Relaxed structures: P6322 Ni3N(0001) on Pm-3m BaMoO3(110)

5 cells of Ni3N(0001) on 4 of BaMoO3(110), with [1-100] along [001]; the film is strained by +1.8% and −0.2% in the plane and −0.7% along its normal. The learned potential PET-MAD placed the film on the substrate, for up to three pairs of terminations. DFT then relaxed up to 6 Å on each side of the interface, with the rest of the substrate held and the rest of the film rigid, and the same atoms of each slab alone.

The interface (20 Ba, 20 Mo, 30 N, 90 Ni and 60 O atoms), relaxed in r2SCAN+rVV10:
220
Lattice="-8.0599 0 0 -4.0299 -11.3984 0 0 0 40.32" pbc="T T F"
O -10.072 -7.156 7.128
O -6.042 -7.156 7.128
O -6.042 -1.457 7.128
O -2.012 -1.457 7.128
Ba -8.063 -11.336 8.361
Ba -4.033 -11.336 8.361
Mo -10.078 -8.373 8.423
Mo -6.048 -8.373 8.423
Ba -8.063 -5.637 8.361
Ba -4.033 -5.637 8.361
Mo -6.048 -2.674 8.423
Mo -2.018 -2.674 8.423
O -8.059 -8.535 8.463
O -4.029 -8.535 8.463
O -8.059 -2.836 8.463
O -4.029 -2.836 8.463
O -10.075 -10.015 9.794
O -6.045 -10.015 9.794
O -6.045 -4.316 9.794
O -2.015 -4.316 9.794
O -10.075 -7.196 9.953
O -6.045 -7.196 9.953
O -6.045 -1.497 9.953
O -2.015 -1.497 9.953
Mo -10.076 -11.395 11.276
O -8.061 -11.395 11.256
Mo -6.046 -11.395 11.276
O -4.031 -11.395 11.256
Ba -8.064 -8.578 11.297
Ba -4.034 -8.578 11.297
O -8.061 -5.696 11.256
Mo -6.046 -5.695 11.276
O -4.031 -5.696 11.256
Mo -2.016 -5.695 11.276
Ba -8.064 -2.879 11.297
Ba -4.034 -2.879 11.297
O -10.075 -9.974 12.711
O -6.045 -9.974 12.711
O -10.075 -7.124 12.711
O -6.045 -7.124 12.711
O -6.045 -4.274 12.711
O -2.015 -4.274 12.711
O -6.045 -1.425 12.711
O -2.015 -1.425 12.711
Mo -10.075 -8.549 14.136
O -8.06 -8.549 14.136
Mo -6.045 -8.549 14.136
O -4.03 -8.549 14.136
Ba -8.06 -5.699 14.136
Ba -4.03 -5.699 14.136
O -8.06 -2.85 14.136
Mo -6.045 -2.85 14.136
O -4.03 -2.85 14.136
Mo -2.015 -2.85 14.136
Ba -4.03 0 14.136
Ba 0 0 14.136
O -10.078 -9.944 15.549
O -6.048 -9.943 15.545
O -10.075 -7.091 15.529
O -6.05 -7.088 15.53
O -6.052 -1.39 15.516
O -2.015 -1.391 15.516
O -6.056 -4.233 15.568
O -2.013 -4.241 15.56
O -8.069 -11.379 16.933
O -4.037 -11.361 16.935
Mo -10.094 -11.377 16.968
Mo -6.043 -11.373 16.961
Ba -8.068 -8.497 17.021
Ba -4.032 -8.513 17.041
O -8.066 -5.664 16.972
Mo -6.061 -5.656 16.998
O -4.039 -5.654 16.953
Mo -2.016 -5.662 16.989
Ba -4.042 -2.821 17.033
Ba -8.068 -2.825 17.09
O -10.099 -7.092 18.315
O -6.029 -7.098 18.311
O -6.093 -1.41 18.279
O -1.991 -1.395 18.276
O -10.081 -10.005 18.405
O -6.057 -9.982 18.394
O -2.025 -4.299 18.447
O -6.07 -4.32 18.499
O -8.071 -8.512 19.684
O -4.059 -2.855 19.665
O -4.019 -8.63 19.78
Ba -4.031 -5.826 19.833
Ba -4.056 -0.07 19.773
Mo -6.077 -8.657 19.939
O -8.088 -2.929 19.869
Mo -10.053 -8.689 19.971
Ba -8.087 -5.765 20.027
Mo -6.03 -2.978 20.045
Mo -2.076 -2.978 20.023
Ba -0.055 -0.084 19.957
O -6.039 -1.31 20.944
O -2.203 -1.367 20.972
O -10.118 -7.116 21.102
O -6.035 -7.061 21.09
N -6.132 -9.718 21.344
N -9.841 -9.777 21.385
N -2.26 -4.125 21.405
N -5.718 -4.079 21.511
Ni -8.378 -10.157 22.718
Ni -6.827 -7.825 22.672
Ni -5.419 -5.586 22.712
Ni -5.522 -1.153 22.732
Ni -2.945 -0.92 22.726
Ni -9.415 -7.772 22.75
Ni -2.839 -5.371 22.754
Ni -4.381 -3.387 22.826
Ni -10.794 -10.283 22.854
Ni -5.402 -10.219 22.874
Ni -9.295 -3.55 22.856
Ni -6.819 -3.458 22.896
Ni -3.942 -8.041 22.97
Ni -8.06 -5.771 23.146
Ni -7.976 -1.216 23.091
N -1.551 -1.846 23.442
N -8.096 -8.61 23.729
N -4.054 -6.399 23.703
N -4.213 -1.825 23.791
N -4.062 -10.927 23.893
N -8.035 -4.224 24.024
Ni -6.8 -9.429 24.835
Ni -5.414 -7.151 24.819
Ni -2.706 -2.57 24.809
Ni -4.125 -0.264 24.828
Ni -9.456 -9.383 24.897
Ni -2.714 -7.114 24.873
Ni -4.083 -4.877 24.902
Ni -1.43 -0.376 24.909
Ni -4.069 -9.421 24.967
Ni -8.102 -7.221 24.994
Ni -6.681 -4.957 25.026
Ni -9.526 -4.849 25.001
Ni -5.449 -2.555 24.971
Ni -6.74 -0.299 24.979
Ni -8.068 -2.671 25.079
N -5.457 -8.651 25.929
N -9.434 -10.907 25.973
N -9.466 -6.411 25.99
N -5.37 -4.112 26.006
N -1.395 -1.846 26.084
Ni -10.79 -10.158 27.03
Ni -8.066 -10.188 26.996
Ni -5.432 -10.199 26.992
Ni -9.485 -7.939 27.039
Ni -6.762 -7.899 27.016
Ni -4.081 -7.909 26.989
Ni -8.095 -5.654 27.027
Ni -5.424 -5.658 27.042
Ni -2.748 -5.628 27.028
Ni -4.006 -3.349 26.991
Ni -8.074 -1.083 27.045
Ni -5.414 -1.052 27.032
Ni -2.754 -1.038 27.02
Ni -1.434 -3.384 27.067
Ni -6.728 -3.343 27.061
N -4.072 -10.95 28.075
N -8.101 -8.67 28.075
N -4.072 -6.391 28.075
N -8.101 -4.111 28.075
N -4.072 -1.831 28.075
Ni -6.763 -9.455 29.114
Ni -9.467 -9.412 29.107
Ni -4.057 -9.417 29.122
Ni -2.733 -7.176 29.114
Ni -8.087 -7.138 29.122
Ni -5.437 -7.133 29.107
Ni -9.467 -4.853 29.107
Ni -6.763 -4.896 29.114
Ni -4.057 -4.858 29.122
Ni -8.087 -2.578 29.122
Ni -5.437 -2.573 29.107
Ni -2.733 -2.616 29.114
Ni -6.763 -0.337 29.114
Ni -4.057 -0.299 29.122
Ni -1.407 -0.294 29.107
N -9.454 -10.946 30.157
N -5.424 -8.666 30.157
N -9.454 -6.387 30.157
N -5.424 -4.107 30.157
N -1.394 -1.828 30.157
Ni -10.798 -10.173 31.184
Ni -8.094 -10.187 31.177
Ni -5.42 -10.199 31.195
Ni -9.451 -7.919 31.195
Ni -6.768 -7.893 31.184
Ni -4.064 -7.908 31.177
Ni -8.094 -5.628 31.177
Ni -5.42 -5.639 31.195
Ni -2.738 -5.614 31.184
Ni -1.391 -3.36 31.195
Ni -6.768 -3.334 31.184
Ni -4.064 -3.348 31.177
Ni -8.094 -1.069 31.177
Ni -5.421 -1.08 31.195
Ni -2.738 -1.054 31.184
N -4.071 -10.957 32.371
N -8.101 -8.677 32.371
N -4.071 -6.397 32.371
N -8.101 -4.117 32.371
N -4.071 -1.838 32.371
Ni -9.517 -9.45 33.177
Ni -6.699 -9.482 33.171
Ni -4.045 -9.354 33.185
Ni -5.487 -7.171 33.177
Ni -2.669 -7.203 33.171
Ni -8.075 -7.075 33.185
Ni -9.517 -4.891 33.177
Ni -6.699 -4.923 33.171
Ni -4.045 -4.795 33.185
Ni -5.487 -2.611 33.177
Ni -2.669 -2.643 33.171
Ni -8.075 -2.515 33.185
Ni -6.699 -0.364 33.171
Ni -1.457 -0.332 33.177
Ni -4.045 -0.236 33.185

The strained slab of P6322 Ni3N(0001) alone (30 N and 90 Ni atoms), relaxed in r2SCAN+rVV10:
120
Lattice="-8.0599 0 0 -4.0299 -11.3984 0 0 0 25.6" pbc="T T F"
N -9.517 -10.876 7.228
N -5.487 -8.596 7.228
N -9.517 -6.316 7.228
N -5.487 -4.037 7.228
N -1.457 -1.757 7.228
Ni -8.176 -10.162 8.071
Ni -10.832 -10.129 8.079
Ni -5.485 -10.112 8.077
Ni -4.146 -7.882 8.071
Ni -9.515 -7.833 8.077
Ni -6.802 -7.849 8.079
Ni -8.176 -5.603 8.071
Ni -5.485 -5.553 8.077
Ni -2.772 -5.569 8.079
Ni -6.802 -3.29 8.079
Ni -4.146 -3.323 8.071
Ni -1.455 -3.273 8.077
Ni -8.176 -1.043 8.071
Ni -5.485 -0.994 8.077
Ni -2.772 -1.01 8.079
N -4.132 -10.896 9.108
N -8.162 -8.617 9.108
N -4.132 -6.337 9.108
N -8.162 -4.058 9.108
N -4.132 -1.778 9.108
Ni -6.833 -9.407 10.168
Ni -4.104 -9.364 10.171
Ni -9.529 -9.346 10.165
Ni -8.134 -7.084 10.171
Ni -5.5 -7.067 10.165
Ni -2.803 -7.128 10.168
Ni -9.529 -4.787 10.165
Ni -6.833 -4.848 10.168
Ni -4.104 -4.804 10.171
Ni -2.803 -2.568 10.168
Ni -8.134 -2.525 10.171
Ni -5.5 -2.507 10.165
Ni -6.833 -0.288 10.168
Ni -4.104 -0.245 10.171
Ni -1.47 -0.228 10.165
N -9.512 -10.894 11.2
N -5.483 -8.615 11.2
N -9.512 -6.335 11.2
N -5.483 -4.055 11.2
N -1.453 -1.776 11.2
Ni -8.15 -10.15 12.245
Ni -10.852 -10.116 12.245
Ni -4.121 -7.87 12.245
Ni -6.822 -7.836 12.245
Ni -8.15 -5.591 12.245
Ni -2.792 -5.556 12.245
Ni -6.822 -3.277 12.245
Ni -4.121 -3.311 12.245
Ni -8.15 -1.031 12.245
Ni -2.792 -0.997 12.245
Ni -5.489 -10.143 12.252
Ni -9.519 -7.864 12.252
Ni -5.489 -5.584 12.252
Ni -1.459 -3.304 12.252
Ni -5.489 -1.025 12.252
N -4.129 -10.896 13.295
N -8.159 -8.616 13.295
N -4.129 -6.336 13.295
N -8.159 -4.056 13.295
N -4.129 -1.777 13.295
Ni -9.525 -9.358 14.326
Ni -6.821 -9.401 14.333
Ni -4.114 -9.363 14.342
Ni -8.144 -7.083 14.342
Ni -5.495 -7.078 14.326
Ni -2.791 -7.121 14.333
Ni -9.525 -4.798 14.326
Ni -6.821 -4.841 14.333
Ni -4.114 -4.804 14.342
Ni -2.791 -2.562 14.333
Ni -8.144 -2.524 14.342
Ni -5.495 -2.519 14.326
Ni -6.821 -0.282 14.333
Ni -4.114 -0.244 14.342
Ni -1.465 -0.239 14.326
N -9.512 -10.892 15.377
N -5.481 -8.612 15.377
N -9.512 -6.332 15.377
N -5.481 -4.053 15.377
N -1.452 -1.773 15.377
Ni -10.856 -10.119 16.403
Ni -8.152 -10.133 16.396
Ni -5.478 -10.144 16.414
Ni -9.508 -7.865 16.414
Ni -4.122 -7.853 16.396
Ni -6.826 -7.839 16.403
Ni -8.152 -5.573 16.396
Ni -5.478 -5.585 16.414
Ni -2.796 -5.559 16.403
Ni -6.826 -3.28 16.403
Ni -4.122 -3.294 16.396
Ni -1.448 -3.305 16.414
Ni -8.152 -1.014 16.396
Ni -5.478 -1.026 16.414
Ni -2.796 -1 16.403
N -4.129 -10.902 17.591
N -8.159 -8.622 17.591
N -4.129 -6.343 17.591
N -8.159 -4.063 17.591
N -4.129 -1.783 17.591
Ni -9.575 -9.396 18.396
Ni -6.756 -9.428 18.39
Ni -4.103 -9.3 18.404
Ni -5.545 -7.116 18.396
Ni -2.726 -7.148 18.39
Ni -8.133 -7.02 18.404
Ni -6.756 -4.869 18.39
Ni -9.574 -4.836 18.396
Ni -4.103 -4.74 18.404
Ni -5.545 -2.557 18.396
Ni -2.726 -2.589 18.39
Ni -8.133 -2.461 18.404
Ni -6.756 -0.309 18.39
Ni -1.515 -0.277 18.396
Ni -4.103 -0.181 18.404

The interface (20 Ba, 20 Mo, 30 N, 90 Ni and 60 O atoms), relaxed in r2SCAN+rVV10:
220
Lattice="-8.0599 0 0 -4.0299 -11.3984 0 0 0 40.32" pbc="T T F"
O -10.072 -7.156 6.886
O -6.042 -7.156 6.886
O -6.042 -1.457 6.886
O -2.012 -1.457 6.886
Ba -8.063 -11.336 8.119
Ba -4.033 -11.336 8.119
Ba -8.063 -5.637 8.119
Ba -4.033 -5.637 8.119
O -8.059 -8.535 8.222
O -4.029 -8.535 8.222
Mo -10.078 -8.373 8.181
Mo -6.048 -8.373 8.181
O -8.059 -2.836 8.222
O -4.029 -2.836 8.222
Mo -6.048 -2.674 8.181
Mo -2.018 -2.674 8.181
O -10.075 -10.015 9.552
O -6.045 -10.015 9.552
O -6.045 -4.316 9.552
O -2.015 -4.316 9.552
O -10.075 -7.196 9.711
O -6.045 -7.196 9.711
O -6.045 -1.497 9.711
O -2.015 -1.497 9.711
Mo -10.076 -11.395 11.034
O -8.061 -11.395 11.014
Mo -6.046 -11.395 11.034
O -4.031 -11.395 11.014
O -8.061 -5.696 11.014
Mo -6.046 -5.695 11.034
O -4.031 -5.696 11.014
Mo -2.016 -5.695 11.034
Ba -8.064 -8.578 11.055
Ba -4.034 -8.578 11.055
Ba -8.064 -2.879 11.055
Ba -4.034 -2.879 11.055
O -10.075 -9.974 12.469
O -6.045 -9.974 12.469
O -10.075 -7.124 12.469
O -6.045 -7.124 12.469
O -6.045 -4.274 12.469
O -2.015 -4.274 12.469
O -6.045 -1.425 12.469
O -2.015 -1.425 12.469
Mo -10.075 -8.549 13.894
O -8.06 -8.549 13.894
Mo -6.045 -8.549 13.894
O -4.03 -8.549 13.894
Ba -8.06 -5.699 13.894
Ba -4.03 -5.699 13.894
O -8.06 -2.85 13.894
Mo -6.045 -2.85 13.894
O -4.03 -2.85 13.894
Mo -2.015 -2.85 13.894
Ba -4.03 0 13.894
Ba 0 0 13.894
O -10.073 -9.927 15.338
O -6.052 -9.927 15.341
O -10.081 -7.078 15.275
O -6.045 -7.07 15.26
O -6.049 -4.228 15.32
O -2.016 -4.231 15.315
O -6.042 -1.388 15.283
O -2.026 -1.393 15.289
O -4.038 -11.353 16.71
Mo -6.064 -11.346 16.75
O -8.063 -5.66 16.712
Mo -6.048 -5.665 16.737
O -4.037 -5.657 16.708
Mo -2.022 -5.66 16.737
Mo -10.072 -11.341 16.752
O -8.068 -11.344 16.751
Ba -8.071 -8.505 16.794
Ba -4.034 -8.515 16.807
Ba -8.067 -2.811 16.752
Ba -4.037 -2.805 16.765
O -10.1 -7.17 18.028
O -6.035 -7.206 17.973
O -6.053 -1.472 18.06
O -2.03 -1.458 18.088
O -6.04 -4.31 18.223
O -2.032 -4.292 18.208
O -10.102 -10.016 18.323
O -6.047 -10.013 18.319
Ba -8.085 -0.089 19.444
O -8.078 -8.585 19.54
Ba -8.079 -5.673 19.513
Ba -4.014 -5.709 19.518
O -8.056 -2.881 19.546
O -4.048 -2.862 19.552
Mo -2.032 -2.866 19.642
Mo -6.054 -2.833 19.63
Ba -4.033 -0.042 19.625
O -4.053 -8.657 19.839
Mo -10.055 -8.589 19.762
Mo -6.111 -8.581 19.756
O -6.056 -6.869 20.476
O -10.029 -6.92 20.651
O -6.089 -1.27 20.797
O -1.907 -1.393 20.928
Ni -4.149 -9.289 21.714
Ni -9.659 -9.285 22.11
Ni -6.811 -9.171 22.127
Ni -5.622 -11.345 22.198
Ni -5.695 -6.777 22.24
Ni -1.671 -4.489 22.195
Ni -5.636 -2.421 22.212
Ni -8.474 -2.286 22.195
Ni -2.967 -2.339 22.243
Ni -6.906 -0.107 22.206
Ni -2.835 -6.818 22.274
Ni -6.857 -4.542 22.257
Ni -4.248 -4.51 22.316
Ni -8.334 -6.73 22.386
Ni -8.214 -11.222 22.501
N -4.204 -10.562 23.05
N -8.269 -8.429 23.003
N -8.279 -3.818 23.097
N -4.255 -6.109 23.167
N -4.298 -1.485 23.185
Ni -5.574 -9.875 24.186
Ni -10.988 -9.845 24.213
Ni -6.957 -7.606 24.235
Ni -4.273 -7.628 24.228
Ni -8.306 -0.742 24.229
Ni -8.315 -9.772 24.327
Ni -9.645 -7.643 24.275
Ni -5.609 -5.351 24.301
Ni -8.3 -5.292 24.274
Ni -2.917 -5.296 24.284
Ni -1.58 -3.059 24.299
Ni -6.988 -3.007 24.279
Ni -4.301 -3.022 24.266
Ni -5.655 -0.788 24.292
Ni -2.902 -0.758 24.291
N -9.659 -10.63 25.3
N -5.626 -8.373 25.274
N -9.644 -6.103 25.298
N -5.643 -3.8 25.312
N -1.565 -1.511 25.301
Ni -8.291 -11.377 26.341
Ni -5.626 -11.366 26.343
Ni -4.255 -9.111 26.322
Ni -2.936 -6.862 26.346
Ni -8.27 -6.834 26.333
Ni -4.25 -4.535 26.347
Ni -8.273 -2.261 26.35
Ni -6.968 -0.013 26.344
Ni -9.679 -9.098 26.367
Ni -6.95 -9.136 26.351
Ni -5.624 -6.843 26.358
Ni -6.969 -4.59 26.359
Ni -9.66 -4.55 26.355
Ni -5.634 -2.269 26.368
Ni -2.922 -2.294 26.357
N -4.268 -10.633 27.39
N -8.298 -8.354 27.39
N -4.268 -6.074 27.39
N -8.298 -3.794 27.39
N -4.268 -1.514 27.39
Ni -10.982 -9.857 28.437
Ni -8.289 -9.886 28.448
Ni -5.633 -9.893 28.434
Ni -9.662 -7.614 28.434
Ni -6.952 -7.578 28.437
Ni -4.259 -7.607 28.448
Ni -8.289 -5.327 28.448
Ni -5.633 -5.334 28.434
Ni -2.922 -5.298 28.437
Ni -1.603 -3.054 28.434
Ni -6.952 -3.018 28.437
Ni -4.259 -3.047 28.448
Ni -8.289 -0.768 28.448
Ni -5.633 -0.775 28.434
Ni -2.922 -0.739 28.437
N -9.647 -10.641 29.485
N -5.617 -8.362 29.485
N -9.647 -6.082 29.485
N -5.617 -3.802 29.485
N -1.587 -1.523 29.485
Ni -5.625 -11.374 30.523
Ni -9.655 -9.095 30.523
Ni -6.97 -9.143 30.515
Ni -4.243 -9.118 30.507
Ni -2.94 -6.864 30.515
Ni -8.273 -6.838 30.507
Ni -5.625 -6.815 30.523
Ni -6.97 -4.584 30.515
Ni -4.243 -4.558 30.507
Ni -9.655 -4.535 30.523
Ni -8.273 -2.279 30.507
Ni -5.625 -2.256 30.523
Ni -2.94 -2.304 30.515
Ni -6.97 -0.025 30.515
Ni -4.243 0.001 30.507
N -4.266 -10.638 31.598
N -8.296 -8.358 31.598
N -4.266 -6.079 31.598
N -8.296 -3.799 31.598
N -4.266 -1.519 31.598
Ni -10.958 -9.858 32.618
Ni -8.302 -9.911 32.63
Ni -5.634 -9.856 32.617
Ni -9.664 -7.576 32.617
Ni -6.928 -7.579 32.618
Ni -4.272 -7.631 32.63
Ni -8.302 -5.351 32.63
Ni -5.634 -5.297 32.617
Ni -2.898 -5.299 32.618
Ni -4.272 -3.072 32.63
Ni -6.928 -3.019 32.618
Ni -1.604 -3.017 32.617
Ni -8.302 -0.792 32.63
Ni -5.634 -0.737 32.617
Ni -2.898 -0.74 32.618
N -9.646 -10.62 33.492
N -5.616 -8.34 33.492
N -9.646 -6.06 33.492
N -5.616 -3.78 33.492
N -1.586 -1.501 33.492

The strained slab of P6322 Ni3N(0001) alone (30 N and 90 Ni atoms), relaxed in r2SCAN+rVV10:
120
Lattice="-8.0599 0 0 -4.0299 -11.3984 0 0 0 25.6" pbc="T T F"
N -4.322 -10.661 6.736
Ni -11.055 -11.371 7.569
Ni -8.311 -11.27 7.631
Ni -5.667 -11.332 7.57
Ni -4.286 -9.149 7.57
Ni -5.736 -6.85 7.631
Ni -2.903 -6.893 7.635
Ni -8.316 -6.716 7.636
Ni -6.914 -4.584 7.642
Ni -1.718 -4.55 7.634
Ni -4.283 -4.446 7.633
Ni -2.896 -2.283 7.639
Ni -5.753 -2.25 7.628
Ni -9.784 -9.136 7.686
Ni -6.918 -9.145 7.687
Ni -8.318 -2.145 7.677
N -8.348 -8.333 8.386
N -4.309 -6.074 8.372
N -8.339 -3.789 8.367
N -4.32 -1.492 8.38
Ni -5.641 -9.861 9.601
Ni -11.063 -9.845 9.611
Ni -8.324 -9.832 9.639
Ni -9.684 -7.574 9.624
Ni -4.282 -7.613 9.576
Ni -7.013 -7.531 9.627
Ni -8.327 -5.263 9.624
Ni -5.642 -5.31 9.615
Ni -2.993 -5.276 9.616
Ni -7.011 -2.985 9.629
Ni -4.296 -2.976 9.609
Ni -1.636 -3.02 9.617
Ni -5.697 -0.719 9.567
Ni -2.958 -0.667 9.579
Ni -0.278 -0.686 9.607
N -9.713 -10.59 10.613
N -5.658 -8.334 10.609
N -9.692 -6.031 10.633
N -5.653 -3.761 10.626
N -1.618 -1.46 10.602
Ni -11.04 -11.373 11.68
Ni -8.339 -11.345 11.67
Ni -5.662 -11.341 11.685
Ni -9.7 -9.061 11.695
Ni -7.004 -9.102 11.688
Ni -4.296 -9.071 11.675
Ni -8.324 -6.781 11.686
Ni -5.657 -6.798 11.687
Ni -2.98 -6.825 11.68
Ni -6.998 -4.536 11.689
Ni -4.288 -4.5 11.682
Ni -1.642 -4.497 11.693
Ni -8.32 -2.223 11.678
Ni -5.67 -2.217 11.682
Ni -2.966 -2.237 11.68
N -4.308 -10.592 12.725
N -8.338 -8.313 12.725
N -4.308 -6.033 12.725
N -8.338 -3.753 12.725
N -4.308 -1.474 12.725
Ni -5.673 -9.853 13.769
Ni -11.023 -9.816 13.772
Ni -8.329 -9.845 13.782
Ni -9.703 -7.573 13.769
Ni -4.299 -7.566 13.782
Ni -6.993 -7.537 13.772
Ni -8.329 -5.286 13.782
Ni -5.673 -5.293 13.769
Ni -2.963 -5.257 13.772
Ni -6.993 -2.978 13.772
Ni -4.299 -3.006 13.782
Ni -1.643 -3.014 13.769
Ni -5.673 -0.734 13.769
Ni -2.963 -0.698 13.772
Ni -0.269 -0.727 13.782
N -9.688 -10.601 14.82
N -5.658 -8.321 14.82
N -9.688 -6.041 14.82
N -5.658 -3.762 14.82
N -1.628 -1.482 14.82
Ni -11.04 -11.382 15.849
Ni -8.313 -11.357 15.842
Ni -7.011 -9.103 15.849
Ni -4.283 -9.077 15.842
Ni -8.313 -6.797 15.842
Ni -2.981 -6.823 15.849
Ni -7.011 -4.543 15.849
Ni -4.283 -4.518 15.842
Ni -2.981 -2.264 15.849
Ni -8.313 -2.238 15.842
Ni -5.666 -11.334 15.857
Ni -9.696 -9.054 15.857
Ni -5.666 -6.774 15.857
Ni -1.636 -4.495 15.857
Ni -5.666 -2.215 15.857
N -4.307 -10.597 16.933
N -8.337 -8.318 16.933
N -4.307 -6.038 16.933
N -8.337 -3.758 16.933
N -4.307 -1.479 16.933
Ni -8.342 -9.87 17.965
Ni -10.998 -9.818 17.952
Ni -5.674 -9.815 17.952
Ni -4.312 -7.59 17.965
Ni -9.704 -7.536 17.952
Ni -6.968 -7.538 17.952
Ni -8.342 -5.311 17.965
Ni -5.674 -5.256 17.952
Ni -2.938 -5.258 17.952
Ni -6.968 -2.979 17.952
Ni -4.312 -3.031 17.965
Ni -1.645 -2.976 17.952
Ni -0.282 -0.751 17.965
Ni -5.674 -0.697 17.952
Ni -2.938 -0.699 17.952
N -9.687 -10.579 18.827
N -5.657 -8.299 18.827
N -9.687 -6.019 18.827
N -5.657 -3.74 18.827
N -1.627 -1.46 18.827
